Relaxed structures from a DFT study of these cases:
- an O vacancy with added N near the interface of amorphous SiO2 on amorphous InGaZnO4
- an O vacancy near the interface of amorphous SiO2 on amorphous InGaZnO4

They can include metastable forms and reference structures, such as a clean host or a free molecule. Learned potentials proposed many of the starting structures, and made any amorphous part.

A periodic cell (Ga20In20NO149Si35Zn20, charge +3, net moment 2 μB), relaxed in HSE06:
245
Lattice="11 0 0 0 11 0 0 0 26.3236" pbc="T T T"
Si 9.294 10.17 0.06
O 7.602 10.054 0.168
O 4.609 10.391 0.282
O 9.743 0.634 0.394
O 6.698 1.988 0.401
Zn 0.493 5.901 0.482
O 1.576 7.575 0.49
Zn 8.821 2.228 0.563
O 4.636 3.865 0.576
Ga 6.256 0.251 0.678
O 2.116 2.595 0.705
O 1.941 10.498 0.768
In 5.428 5.889 0.909
O 9.607 6.094 1.023
O 6.772 7.482 1.126
O 10 9.148 1.138
Ga 0.892 8.932 1.79
Zn 3.017 3.985 1.907
In 8.739 7.658 1.94
In 1.809 1.145 2.146
O 9.082 3.334 2.132
O 1.096 4.896 2.165
Zn 4.481 9.637 2.4
O 6.066 0.003 2.463
O 4.34 5.587 2.674
Ga 10.686 3.82 2.807
O 2.561 8.634 2.783
O 10.873 7.668 3.099
O 0.672 10.476 3.097
O 3.44 0.116 3.228
O 6.045 3.062 3.221
O 0.5 2.271 3.373
O 3.201 2.713 3.398
Zn 7.892 2.671 3.445
Zn 3.595 7.194 3.61
O 8.16 8.664 3.718
Ga 5.55 4.709 3.803
Zn 0.833 6.115 3.773
Zn 7.391 10.455 3.791
In 5.001 1.388 3.877
O 7.025 5.845 3.966
O 5.018 8.507 3.981
Ga 2.193 10.02 4.086
O 8.572 0.985 4.202
O 10.29 4.802 4.429
In 10.655 0.793 4.594
Zn 6.63 7.637 4.603
In 9.968 8.349 4.835
O 2.403 6.358 4.92
Ga 2.56 2.399 5.095
O 6.13 0.115 5.193
O 1.783 0.747 5.342
In 8.399 5.265 5.405
O 4.786 4.828 5.483
O 7.379 3.405 5.615
O 2.638 9.194 5.644
Zn 4.958 9.546 5.731
O 10.729 10.005 5.697
O 4.291 2.134 5.847
Zn 10.871 3.83 6.103
O 1.843 3.76 6.153
Ga 3.118 5.128 6.233
O 0.224 7.212 6.2
O 8.611 7.31 6.17
In 7.91 1.373 6.25
O 10.139 2.041 6.254
Ga 1.969 7.691 6.448
O 6.053 8.017 6.606
Ga 5.669 3.654 6.65
O 8.192 10.492 7.147
O 9.507 4.98 7.249
In 1.974 10.669 7.166
O 3.13 6.567 7.415
Ga 7.576 8.73 7.428
O 4.224 10.319 7.395
Ga 4.512 1.141 7.515
O 6.159 2.002 7.534
Zn 10.063 10.056 7.492
Ga 10.078 6.858 7.607
O 6.55 4.988 7.738
O 3.946 4.055 7.933
Zn 5.252 6.766 7.961
O 2.766 1.418 8.113
Zn 10.451 1.869 8.239
O 1.671 8.791 8.2
O 8.513 2.334 8.348
Ga 8.116 4.156 8.342
O 0.322 0.153 8.422
O 9.293 8.402 8.426
Ga 2.435 3.13 8.572
O 0.617 3.4 8.868
O 0.317 6.337 8.945
O 6.816 9.101 9.123
Ga 6.868 1.611 9.275
In 2.259 7.158 9.428
In 4.812 9.679 9.369
O 5.108 0.784 9.482
O 4.372 7.68 9.535
Zn 4.907 4.199 9.708
Ga 10.769 4.8 9.742
O 8.899 4.902 9.891
Zn 1.059 9.829 9.933
O 6.706 3.301 10.108
In 8.55 9.727 10.084
O 3.262 3.085 10.339
O 7.728 0.563 10.531
O 5.88 5.747 10.533
O 3.022 10.233 10.635
O 3.086 5.77 10.752
O 10.392 10.294 10.833
In 3.576 1.178 11.018
Ga 7.417 4.96 11.039
O 1.479 8.164 11.264
Ga 4.565 6.684 11.386
O 0.417 4.927 11.478
O 7.761 8.113 11.51
O 9.694 2.331 11.566
Zn 2.311 4.208 11.597
N 8.214 7.001 11.781
Ga 10.628 0.781 11.904
O 1.38 1.418 12.029
In 7.676 2.122 11.969
O 5.602 1.659 12.113
O 4.661 8.31 12.3
In 0.576 6.781 12.546
In 2.752 9.319 12.642
Zn 10.354 3.785 12.67
O 7.495 4.141 12.664
O 3.649 0.465 13.198
O 4.598 5.41 13.155
O 9.696 10.802 13.399
Si 5.181 0.957 13.515
O 2.484 3.929 13.52
O 10.37 8.219 13.543
O 2.287 6.636 13.594
O 10.058 5.508 13.746
Zn 8.759 7.231 13.735
O 6.161 10.586 13.698
O 1.216 10.108 13.807
Ga 5.533 8.784 13.855
In 1.879 1.831 14.007
Si 3.172 5.361 14.001
O 10.824 2.577 14.139
In 5.932 3.98 14.08
Si 10.699 9.709 14.116
O 8.189 1.917 14.164
Zn 7.927 0.019 14.377
O 6.931 7.742 14.483
O 5.314 2.109 14.616
O 3.97 9.001 14.78
Si 9.492 2.393 15.04
Si 9.81 5.274 15.357
O 6.428 5.252 15.522
O 9.122 3.852 15.647
O 3.524 5.422 15.567
O 8.739 6.489 15.7
O 10.203 9.757 15.682
Si 7.085 6.647 15.764
O 2.259 1.874 15.934
O 0.175 5.47 16.146
O 9.826 1.326 16.199
Si 4.004 9.556 16.317
O 5.353 10.472 16.369
O 7.885 10.691 16.47
O 2.7 10.396 16.691
Si 9.533 10.822 16.704
O 4.503 3.582 17.054
Si 3.673 4.954 17.104
O 6.628 7.363 17.106
Si 2.476 0.934 17.2
Si 6.492 0.052 17.343
O 4.223 8.368 17.358
O 6.315 1.642 17.511
O 2.179 4.814 17.716
Si 0.665 5.374 17.691
Si 4.975 2.412 18.048
O 4.552 5.948 18.035
Si 5.289 7.371 18.038
O 3.772 1.338 18.099
O 1.199 0.976 18.171
O 9.96 10.622 18.217
O 0.59 6.886 18.264
O 10.643 4.413 18.487
O 6.533 10.341 18.773
Si 10.915 0.656 19.066
O 10.029 1.98 19.304
O 5.33 3.046 19.483
O 5.825 7.923 19.462
O 2.575 7.971 19.639
Si 1.105 7.304 19.734
Si 10.35 3.483 19.784
Si 5.879 9.479 19.983
O 4.327 9.836 20.271
O 0.342 10.992 20.448
O 3.113 4.054 20.462
O 0.14 8.371 20.466
O 1.201 5.946 20.585
O 0.666 3.416 20.711
Si 4.682 3.839 20.722
O 9.107 4.054 20.655
O 5.311 5.322 20.913
Si 3.308 8.735 20.869
Si 1.736 4.533 21.128
Si 0.612 9.675 21.325
O 6.67 9.759 21.338
O 2.174 9.51 21.708
O 4.036 7.603 21.77
O 4.898 2.985 22.066
Si 5.03 6.378 22.105
Si 8.796 3.972 22.241
O 7.493 3.075 22.521
O 6.457 6.999 22.481
O 1.908 4.735 22.714
O 10.824 9.817 22.702
O 8.883 8.083 22.809
Si 6.739 10.404 22.838
O 6.065 0.864 22.923
O 8.553 5.446 22.897
Si 6.082 2.461 23.02
O 10.124 3.436 22.983
O 8.328 10.643 23.086
Si 7.884 6.887 23.18
O 4.386 5.541 23.354
Si 9.422 9.506 23.385
Si 2.925 5.08 23.904
O 6.074 9.457 23.946
O 5.753 2.952 24.53
Si 10.545 3.499 24.544
O 2.411 6.378 24.748
O 0.705 2.407 24.805
O 2.961 3.725 24.798
O 7.662 6.92 24.8
O 9.657 9.464 24.976
O 2.953 0.968 25.145
O 10.887 4.99 25.132
O 2.853 9.148 25.075
O 9.116 3.257 25.311
Si 2.207 2.417 25.411
In 6.331 8.425 25.629
In 8.726 5.319 25.697
Si 2.793 7.636 25.698
Si 3.073 10.53 25.917
Si 5.929 3.303 26.088
O 4.351 7.377 26.202
O 6.871 4.626 26.32

A periodic cell (Ga20In20NO149Si35Zn20, charge +3, net moment 2 μB), relaxed in HSE06:
245
Lattice="11 0 0 0 11 0 0 0 26.3236" pbc="T T T"
O 6.873 4.626 -0.002
Si 9.296 10.165 0.054
O 7.604 10.053 0.164
O 4.611 10.392 0.277
O 9.749 0.63 0.38
O 6.702 1.987 0.401
Zn 8.829 2.223 0.541
Zn 0.495 5.903 0.475
O 1.579 7.575 0.488
O 4.638 3.863 0.576
Ga 6.257 0.249 0.674
O 2.116 2.593 0.701
O 1.943 10.496 0.766
In 5.431 5.89 0.912
O 9.61 6.097 1.02
O 6.775 7.482 1.121
O 10.002 9.148 1.136
Ga 0.895 8.93 1.79
Zn 3.019 3.984 1.903
In 8.739 7.66 1.939
In 1.811 1.141 2.143
O 9.093 3.335 2.107
O 1.103 4.896 2.157
Zn 4.485 9.635 2.403
O 6.066 0.005 2.459
O 4.343 5.585 2.675
Ga 10.694 3.817 2.793
O 2.568 8.632 2.781
O 10.878 7.669 3.098
O 0.673 10.472 3.096
O 3.441 0.115 3.225
O 6.054 3.063 3.231
O 0.498 2.266 3.364
O 3.204 2.712 3.394
Zn 7.897 2.656 3.401
Zn 3.603 7.194 3.615
O 8.165 8.669 3.713
Ga 5.553 4.712 3.807
Zn 0.841 6.116 3.768
Zn 7.39 10.455 3.789
In 5 1.39 3.876
O 7.026 5.851 3.952
O 5.027 8.506 3.985
Ga 2.196 10.018 4.083
O 8.571 0.992 4.191
O 10.299 4.798 4.415
In 10.655 0.794 4.594
Zn 6.644 7.641 4.616
In 9.973 8.356 4.833
O 2.406 6.358 4.921
Ga 2.562 2.4 5.092
O 6.13 0.119 5.187
O 1.782 0.749 5.335
In 8.415 5.268 5.374
O 4.788 4.832 5.486
O 7.38 3.426 5.642
O 2.635 9.195 5.643
Zn 4.96 9.547 5.732
O 10.727 10.011 5.704
O 4.29 2.135 5.845
O 1.841 3.762 6.144
Zn 10.874 3.829 6.096
O 8.614 7.302 6.148
In 7.901 1.383 6.24
O 10.13 2.045 6.249
Ga 3.118 5.128 6.238
O 0.227 7.216 6.199
Ga 1.971 7.691 6.45
O 6.059 8.02 6.612
Ga 5.666 3.659 6.658
O 8.184 10.5 7.124
O 9.513 4.987 7.232
In 1.966 10.669 7.161
O 3.127 6.569 7.418
Ga 7.569 8.75 7.441
O 4.222 10.318 7.392
Ga 4.508 1.14 7.515
O 6.155 2.001 7.533
Zn 10.046 10.069 7.501
Ga 10.073 6.867 7.601
O 6.531 4.988 7.765
O 3.931 4.055 7.929
Zn 5.264 6.767 7.972
O 2.761 1.417 8.106
Zn 10.441 1.871 8.238
O 1.674 8.793 8.205
O 8.506 2.345 8.349
Ga 8.127 4.168 8.301
O 0.319 0.16 8.414
O 9.28 8.406 8.418
Ga 2.425 3.124 8.574
O 0.608 3.404 8.865
O 0.304 6.342 8.948
O 6.808 9.109 9.129
Ga 6.868 1.604 9.272
In 2.256 7.152 9.429
In 4.804 9.677 9.369
O 5.104 0.782 9.481
O 4.37 7.676 9.539
Zn 4.883 4.214 9.705
Ga 10.756 4.803 9.741
O 8.882 4.899 9.877
Zn 1.062 9.831 9.928
O 6.667 3.275 10.126
In 8.54 9.694 10.143
O 3.252 3.08 10.337
O 7.735 0.558 10.525
O 5.891 5.751 10.537
O 3.022 10.234 10.638
O 3.094 5.757 10.745
O 10.405 10.306 10.827
In 3.583 1.178 11.022
Ga 7.389 4.882 11.004
O 1.483 8.157 11.266
Ga 4.568 6.682 11.384
O 0.407 4.928 11.477
O 9.689 2.337 11.564
Zn 2.299 4.202 11.596
N 7.84 8.116 11.595
O 8.268 6.965 11.804
Ga 10.637 0.793 11.892
O 1.387 1.431 12.026
In 7.676 2.093 11.977
O 5.601 1.643 12.12
O 4.661 8.306 12.299
In 0.575 6.778 12.549
In 2.753 9.319 12.642
Zn 10.33 3.797 12.671
O 7.504 4.13 12.658
O 3.646 0.457 13.207
O 4.603 5.405 13.156
O 9.7 10.813 13.393
Si 5.178 0.948 13.524
O 2.485 3.927 13.518
O 10.379 8.232 13.535
O 2.29 6.632 13.591
O 10.043 5.526 13.746
O 6.163 10.579 13.705
Zn 8.764 7.283 13.777
O 1.222 10.121 13.806
Ga 5.537 8.776 13.852
In 1.876 1.833 14.006
Si 3.175 5.358 14
O 10.82 2.584 14.134
In 5.938 3.973 14.074
Si 10.704 9.723 14.109
O 8.185 1.913 14.168
Zn 7.93 0.014 14.379
O 6.93 7.726 14.485
O 5.314 2.105 14.619
O 3.975 8.992 14.78
Si 9.492 2.394 15.038
Si 9.805 5.277 15.356
O 6.431 5.236 15.525
O 9.119 3.854 15.643
O 3.525 5.42 15.567
O 8.736 6.487 15.72
O 10.201 9.76 15.674
Si 7.081 6.632 15.771
O 2.255 1.876 15.934
O 0.174 5.469 16.14
O 9.828 1.328 16.198
Si 4.005 9.553 16.315
O 5.354 10.469 16.369
O 7.886 10.69 16.47
O 2.701 10.396 16.682
Si 9.534 10.823 16.701
O 4.502 3.58 17.055
Si 3.67 4.95 17.103
O 6.618 7.355 17.106
Si 2.476 0.932 17.197
Si 6.492 0.05 17.343
O 4.218 8.37 17.362
O 6.316 1.639 17.511
O 2.175 4.809 17.712
Si 0.663 5.373 17.685
Si 4.975 2.409 18.047
O 4.543 5.946 18.038
Si 5.281 7.369 18.041
O 3.773 1.334 18.096
O 1.202 0.97 18.171
O 9.962 10.62 18.213
O 0.59 6.885 18.26
O 10.639 4.413 18.48
O 6.534 10.338 18.772
Si 10.916 0.654 19.064
O 10.03 1.978 19.297
O 5.331 3.042 19.483
O 5.821 7.921 19.464
O 2.575 7.972 19.635
Si 1.105 7.303 19.73
Si 10.348 3.482 19.777
Si 5.878 9.478 19.983
O 4.327 9.836 20.272
O 0.339 10.99 20.447
O 3.112 4.048 20.459
O 0.14 8.369 20.463
O 9.104 4.051 20.647
O 1.204 5.945 20.579
O 0.665 3.416 20.704
Si 4.681 3.836 20.721
O 5.307 5.32 20.91
Si 3.306 8.734 20.867
Si 1.735 4.531 21.124
Si 0.61 9.673 21.322
O 6.671 9.758 21.337
O 2.172 9.509 21.705
O 4.032 7.6 21.767
O 4.899 2.985 22.066
Si 5.028 6.377 22.101
Si 8.796 3.971 22.233
O 7.495 3.072 22.518
O 6.454 6.999 22.476
O 1.908 4.734 22.71
O 10.823 9.814 22.7
O 8.88 8.081 22.802
Si 6.739 10.403 22.837
O 6.065 0.863 22.922
O 8.55 5.445 22.886
Si 6.084 2.46 23.018
O 10.128 3.44 22.973
O 8.327 10.641 23.088
Si 7.882 6.885 23.173
O 4.385 5.54 23.351
Si 9.421 9.501 23.382
Si 2.925 5.079 23.901
O 6.072 9.455 23.943
O 5.758 2.951 24.529
Si 10.546 3.503 24.534
O 2.411 6.377 24.747
O 0.705 2.41 24.8
O 2.961 3.724 24.796
O 7.661 6.916 24.794
O 9.656 9.452 24.973
O 2.951 0.966 25.141
O 10.886 4.993 25.126
O 2.855 9.146 25.072
O 9.114 3.261 25.296
Si 2.206 2.416 25.407
In 6.332 8.423 25.625
In 8.726 5.32 25.696
Si 2.795 7.635 25.696
Si 3.074 10.529 25.914
Si 5.932 3.303 26.088
O 4.353 7.374 26.199

A periodic cell (Ga20In20NO149Si35Zn20, charge +2, net moment 1 μB), relaxed in HSE06:
245
Lattice="11 0 0 0 11 0 0 0 26.3236" pbc="T T T"
Si 9.336 10.168 0.039
O 4.753 10.363 0.035
O 7.647 10.032 0.179
O 9.782 0.636 0.347
O 6.714 1.959 0.436
Zn 8.848 2.216 0.546
Zn 0.475 5.88 0.475
O 1.584 7.561 0.516
O 4.641 3.831 0.578
Ga 6.281 0.211 0.705
O 2.145 2.548 0.694
O 2.129 10.474 0.821
In 5.414 5.867 0.918
O 9.579 6.141 0.916
O 6.646 7.538 1.121
O 10.067 9.15 1.101
In 8.667 7.709 1.739
Ga 0.953 8.852 1.849
Zn 3.007 3.939 1.921
O 9.089 3.369 2.073
O 1.093 4.844 2.118
In 1.93 1.089 2.177
O 6.043 10.846 2.474
O 4.304 5.512 2.672
Zn 4.608 9.467 2.7
Ga 10.719 3.733 2.773
O 2.755 8.554 2.839
O 0.012 7.646 3.096
O 0.755 10.368 3.116
O 0.463 2.138 3.25
O 5.98 2.912 3.187
Zn 7.86 2.696 3.341
O 3.521 0.02 3.367
O 3.135 2.618 3.406
O 8.194 8.685 3.484
O 7.041 5.64 3.734
Ga 5.535 4.586 3.761
Zn 0.863 6.042 3.755
Zn 3.663 7.074 3.758
Zn 7.515 10.45 3.751
In 5.069 1.259 4.001
O 8.559 1.052 4.115
Ga 2.244 9.927 4.136
O 5.149 8.309 4.308
O 10.382 4.704 4.396
In 10.643 0.74 4.543
Zn 6.877 7.474 4.453
In 9.904 8.275 4.751
O 2.387 6.249 4.966
Ga 2.549 2.284 5.129
In 8.446 5.119 5.287
O 6.322 10.998 5.264
O 1.694 0.66 5.398
O 4.805 4.727 5.453
O 7.357 3.367 5.554
O 10.031 10.087 5.64
O 8.417 7.12 5.689
O 2.412 9.112 5.718
O 4.244 1.932 5.848
Zn 5.305 9.387 5.986
Zn 10.904 3.852 6.145
In 7.974 1.367 6.214
O 10.148 2.051 6.157
O 1.881 3.652 6.229
O 0.103 7.216 6.177
Ga 3.172 5.056 6.303
Ga 1.867 7.562 6.478
Ga 5.737 3.668 6.692
In 2.084 10.607 7.247
O 9.484 4.952 7.255
O 6.179 8.189 7.339
O 4.252 10.234 7.415
Ga 4.625 1.052 7.543
O 6.219 1.995 7.465
O 2.934 6.458 7.478
Ga 10.044 6.753 7.619
Zn 9.981 10.059 7.551
O 6.594 4.956 7.826
O 7.976 10.816 7.827
O 4.046 4.026 7.854
Zn 10.556 1.872 8.104
O 9.281 8.335 8.211
Ga 7.565 8.993 8.173
O 0.345 0.133 8.336
O 2.898 1.361 8.26
O 8.666 2.318 8.306
O 1.658 8.761 8.293
Zn 5.657 6.639 8.422
Ga 2.53 3.131 8.52
Ga 8.061 4.045 8.573
O 0.7 3.351 8.892
O 0.319 6.29 8.917
Ga 7.176 1.269 9.108
O 5.329 0.617 9.412
In 2.262 7.086 9.444
In 4.886 9.576 9.501
O 4.387 7.621 9.617
Zn 5.15 4.062 9.714
Ga 10.788 4.763 9.746
O 6.839 3.094 9.912
O 6.995 9.057 9.94
Zn 1.078 9.765 9.926
O 8.918 4.963 9.954
O 3.453 3.169 10.243
O 5.968 5.75 10.539
O 7.885 0.616 10.72
O 3.076 10.299 10.656
In 3.722 1.234 10.832
O 3.058 5.769 10.818
O 10.608 10.579 10.906
In 8.671 9.769 11.039
O 9.319 7.679 11.201
Ga 7.654 5.487 11.262
O 1.464 8.237 11.281
Ga 10.956 1.253 11.405
O 9.771 2.593 11.411
O 0.505 4.952 11.431
Ga 4.546 6.648 11.428
Zn 2.338 4.108 11.565
O 1.608 1.86 11.819
In 7.66 2.331 11.796
O 5.485 1.716 12.049
N 8.394 7.111 11.979
O 4.571 8.33 12.3
In 0.513 6.821 12.499
O 7.417 4.234 12.606
In 2.644 9.436 12.633
Zn 10.465 3.871 12.682
O 4.577 5.489 13.15
O 3.53 0.538 13.258
O 9.047 9.983 13.27
Si 5.079 1.027 13.465
O 2.512 3.95 13.533
O 0.904 10.468 13.524
O 10.138 5.522 13.644
O 2.236 6.665 13.57
O 5.981 10.623 13.644
Zn 8.666 7.786 13.786
O 10.626 8.136 13.9
Ga 5.351 8.839 13.865
O 8.271 1.813 13.966
In 1.888 1.858 13.961
In 5.893 4.046 14.028
Si 3.127 5.415 13.979
Si 10.555 9.736 14.029
O 10.823 2.504 14.069
Zn 7.731 0.011 14.332
O 5.34 2.16 14.566
O 6.751 7.887 14.571
O 3.759 9.096 14.757
Si 9.441 2.443 14.919
Si 9.736 5.368 15.2
O 9.007 3.936 15.376
O 6.355 5.299 15.496
O 8.657 6.582 15.523
O 3.485 5.483 15.551
O 10.168 10.117 15.57
Si 7.011 6.696 15.723
O 2.201 1.851 15.917
O 0.021 5.486 16.133
O 9.635 1.568 16.258
Si 3.888 9.594 16.311
O 5.232 10.526 16.327
O 7.782 10.777 16.418
Si 9.417 0.028 16.661
O 2.594 10.395 16.793
O 4.409 3.611 17.053
Si 3.587 4.989 17.078
O 6.626 7.303 17.148
Si 2.382 0.966 17.218
Si 6.386 0.095 17.294
O 4.217 8.367 17.274
O 6.213 1.677 17.489
Si 0.562 5.392 17.649
O 2.079 4.829 17.657
Si 4.883 2.445 18.045
O 4.455 5.972 18.035
Si 5.248 7.367 18.01
O 3.677 1.375 18.12
O 1.095 1.07 18.175
O 0.541 6.902 18.237
O 9.844 10.734 18.161
O 10.556 4.448 18.489
O 6.455 10.351 18.706
Si 10.81 0.716 19.057
O 9.925 2.028 19.356
O 5.751 7.941 19.44
O 5.282 3.056 19.479
O 2.551 7.996 19.598
Si 1.086 7.312 19.695
Si 10.273 3.538 19.797
Si 5.835 9.5 19.937
O 4.294 9.869 20.259
O 0.11 8.368 20.427
O 0.243 10.99 20.406
O 3.061 4.005 20.469
O 1.212 5.964 20.556
O 0.603 3.451 20.7
Si 4.635 3.836 20.726
O 9.059 4.145 20.692
Si 3.273 8.758 20.837
O 5.224 5.336 20.889
Si 1.696 4.54 21.118
Si 0.562 9.681 21.277
O 6.67 9.786 21.264
O 2.13 9.545 21.651
O 3.997 7.632 21.753
O 4.889 3.002 22.076
Si 4.976 6.393 22.086
Si 8.768 3.993 22.277
O 6.428 6.965 22.438
O 7.478 3.07 22.527
O 1.863 4.741 22.704
O 10.794 9.791 22.665
O 8.843 8.062 22.814
Si 6.733 10.397 22.78
O 6.049 0.853 22.887
Si 6.069 2.448 23.022
O 10.114 3.442 22.972
O 8.502 5.435 23.018
O 8.319 10.639 23.042
Si 7.814 6.903 23.219
O 4.33 5.563 23.339
Si 9.397 9.492 23.364
O 6.091 9.397 23.843
Si 2.878 5.082 23.9
O 5.759 2.904 24.546
Si 10.545 3.477 24.535
O 2.345 6.375 24.74
O 0.706 2.387 24.792
O 2.942 3.722 24.784
O 7.566 6.957 24.828
O 9.664 9.465 24.945
O 2.954 0.95 25.106
O 10.885 4.963 25.122
O 2.84 9.13 25.06
O 9.105 3.232 25.279
Si 2.211 2.394 25.402
In 8.697 5.303 25.617
In 6.18 8.496 25.624
Si 2.767 7.622 25.692
Si 3.153 10.516 25.879
Si 5.939 3.268 26.106
O 4.319 7.322 26.158
O 6.87 4.605 26.316

A periodic cell (Ga20In20NO149Si35Zn20, charge +2, net moment 1 μB), relaxed in HSE06:
245
Lattice="11 0 0 0 11 0 0 0 26.3236" pbc="T T T"
Si 9.325 10.153 0.048
O 4.745 10.359 0.044
O 7.635 10.023 0.173
O 9.769 0.622 0.361
O 6.711 1.956 0.424
Zn 8.851 2.211 0.547
Zn 0.465 5.877 0.493
O 1.577 7.555 0.509
O 4.639 3.825 0.568
Ga 6.279 0.21 0.701
O 2.153 2.54 0.699
O 2.116 10.467 0.817
In 5.406 5.862 0.907
O 9.566 6.136 0.93
O 6.631 7.539 1.126
O 10.044 9.135 1.118
In 8.64 7.694 1.765
Ga 0.954 8.841 1.846
Zn 3.021 3.929 1.925
O 9.099 3.36 2.081
O 1.102 4.833 2.122
In 1.938 1.078 2.18
O 6.061 10.848 2.473
O 4.327 5.501 2.675
Zn 4.636 9.455 2.692
Ga 10.732 3.718 2.779
O 2.777 8.541 2.825
O 0.035 7.627 3.091
O 0.766 10.346 3.125
O 0.47 2.119 3.25
O 6 2.918 3.188
Zn 7.875 2.664 3.34
O 3.537 0.012 3.353
O 3.148 2.608 3.411
O 8.199 8.657 3.53
Ga 5.564 4.593 3.77
O 7.061 5.662 3.787
Zn 0.886 6.026 3.765
Zn 3.689 7.069 3.756
Zn 7.518 10.43 3.761
In 5.077 1.262 3.994
O 8.573 1.029 4.122
Ga 2.269 9.906 4.12
O 5.17 8.305 4.3
O 10.406 4.683 4.408
In 10.657 0.728 4.556
Zn 6.899 7.476 4.578
In 9.945 8.269 4.743
O 2.412 6.246 4.963
Ga 2.569 2.278 5.137
O 6.32 -0.001 5.26
In 8.475 5.088 5.291
O 1.71 0.657 5.396
O 4.82 4.719 5.457
O 7.366 3.352 5.566
O 8.51 7.085 5.745
O 2.478 9.111 5.709
O 10.063 10.069 5.652
O 4.264 1.925 5.856
Zn 5.27 9.4 5.969
In 7.976 1.354 6.22
O 10.149 2.037 6.169
O 1.897 3.649 6.228
Zn 10.922 3.831 6.167
O 0.144 7.217 6.173
Ga 3.184 5.054 6.297
Ga 1.9 7.577 6.489
Ga 5.744 3.658 6.699
O 6.231 8.131 7.197
In 2.103 10.608 7.235
O 9.496 4.926 7.276
O 4.281 10.229 7.445
O 6.233 1.992 7.486
O 2.975 6.46 7.473
Ga 4.637 1.051 7.566
Ga 10.023 6.76 7.572
Zn 9.987 10.042 7.563
O 6.591 4.95 7.841
O 7.984 10.811 7.812
O 4.055 4.017 7.856
Zn 10.558 1.855 8.118
Ga 7.543 8.983 8.112
O 2.899 1.358 8.25
O 9.27 8.328 8.239
O 0.359 0.12 8.331
O 8.675 2.314 8.338
O 1.677 8.761 8.262
Zn 5.625 6.658 8.352
Ga 2.536 3.127 8.52
Ga 8.069 4.046 8.582
O 0.703 3.353 8.87
O 0.306 6.308 8.897
Ga 7.183 1.267 9.128
O 5.325 0.641 9.438
In 2.262 7.091 9.431
O 4.401 7.622 9.587
In 4.879 9.593 9.551
Zn 5.152 4.068 9.71
Ga 10.795 4.773 9.719
O 6.856 3.108 9.947
O 6.956 9.047 9.866
Zn 1.094 9.788 9.912
O 8.916 5 9.965
O 3.452 3.166 10.244
O 5.971 5.746 10.565
O 7.88 0.57 10.732
O 3.077 10.308 10.668
O 3.075 5.76 10.775
In 3.712 1.243 10.864
O 10.618 10.59 10.899
In 8.69 9.711 10.977
O 1.471 8.248 11.23
Ga 7.629 5.399 11.261
Ga 10.944 1.255 11.415
O 9.749 2.587 11.422
O 0.501 4.926 11.408
Ga 4.544 6.653 11.409
N 9.373 7.665 11.429
Zn 2.334 4.125 11.552
O 1.598 1.86 11.826
In 7.657 2.287 11.828
O 8.24 7.081 11.962
O 5.488 1.724 12.071
O 4.562 8.342 12.271
In 0.403 6.85 12.403
O 7.406 4.213 12.637
In 2.616 9.402 12.636
Zn 10.462 3.874 12.68
O 4.54 5.522 13.146
O 3.523 0.546 13.263
O 9.049 9.954 13.327
Si 5.07 1.029 13.482
O 2.498 3.963 13.521
O 2.16 6.669 13.488
O 0.903 10.438 13.543
O 10.078 5.519 13.632
O 5.976 10.627 13.651
Zn 8.696 7.79 13.816
Ga 5.354 8.841 13.833
O 8.26 1.798 13.976
In 1.881 1.875 13.96
In 5.834 4.055 14.019
Si 3.072 5.451 13.951
O 10.631 8.115 13.96
O 10.807 2.504 14.067
Si 10.558 9.718 14.078
Zn 7.733 10.99 14.343
O 6.769 7.858 14.489
O 5.316 2.167 14.581
O 3.769 9.079 14.745
Si 9.43 2.436 14.925
Si 9.713 5.356 15.194
O 8.991 3.925 15.39
O 6.314 5.304 15.485
O 3.421 5.53 15.53
O 8.631 6.567 15.531
O 10.193 10.109 15.621
Si 6.984 6.696 15.69
O 2.157 1.894 15.92
O 0.001 5.488 16.125
O 9.631 1.563 16.263
Si 3.876 9.608 16.292
O 5.231 10.523 16.319
O 7.778 10.776 16.429
Si 9.413 0.027 16.683
O 2.583 10.428 16.737
O 4.385 3.633 17.013
Si 3.56 5.013 17.048
O 6.574 7.359 17.082
Si 2.36 0.986 17.202
Si 6.375 0.107 17.29
O 4.164 8.397 17.287
O 6.194 1.692 17.462
Si 0.544 5.399 17.641
O 2.063 4.84 17.651
Si 4.864 2.468 18.009
O 4.441 5.99 18.002
Si 5.217 7.393 17.984
O 3.661 1.396 18.095
O 1.083 1.057 18.175
O 0.524 6.907 18.236
O 9.821 10.742 18.191
O 10.543 4.454 18.487
O 6.435 10.382 18.711
Si 10.803 0.72 19.071
O 9.921 2.036 19.364
O 5.265 3.083 19.442
O 5.747 7.954 19.41
O 2.539 7.994 19.601
Si 1.071 7.316 19.694
Si 10.269 3.546 19.798
Si 5.825 9.506 19.931
O 4.283 9.867 20.262
O 0.244 0.001 20.421
O 0.099 8.378 20.423
O 3.058 4.021 20.467
O 1.196 5.97 20.56
O 0.602 3.455 20.694
Si 4.634 3.846 20.706
O 9.061 4.155 20.7
Si 3.265 8.755 20.839
O 5.227 5.343 20.878
Si 1.691 4.547 21.116
Si 0.556 9.683 21.283
O 6.663 9.777 21.26
O 3.995 7.63 21.749
O 2.122 9.538 21.658
O 4.901 3 22.048
Si 4.973 6.39 22.082
Si 8.77 3.993 22.284
O 6.425 6.96 22.441
O 7.486 3.062 22.526
O 1.855 4.739 22.703
O 10.787 9.789 22.67
O 8.841 8.055 22.82
Si 6.724 10.39 22.776
O 6.046 0.85 22.875
Si 6.069 2.446 23.009
O 10.119 3.445 22.978
O 8.496 5.429 23.033
O 8.309 10.628 23.049
Si 7.809 6.899 23.225
O 4.326 5.554 23.329
Si 9.392 9.486 23.372
O 6.075 9.396 23.841
Si 2.874 5.077 23.896
O 5.753 2.902 24.532
Si 10.544 3.477 24.542
O 2.342 6.373 24.732
O 0.703 2.386 24.804
O 2.938 3.718 24.781
O 7.559 6.957 24.834
O 9.663 9.458 24.952
O 2.95 0.946 25.108
O 10.881 4.964 25.133
O 2.836 9.127 25.058
O 9.104 3.23 25.283
Si 2.211 2.391 25.407
In 8.695 5.304 25.622
In 6.173 8.495 25.622
Si 2.761 7.618 25.686
Si 3.147 10.512 25.88
Si 5.936 3.265 26.093
O 4.313 7.317 26.151
O 6.865 4.602 26.308
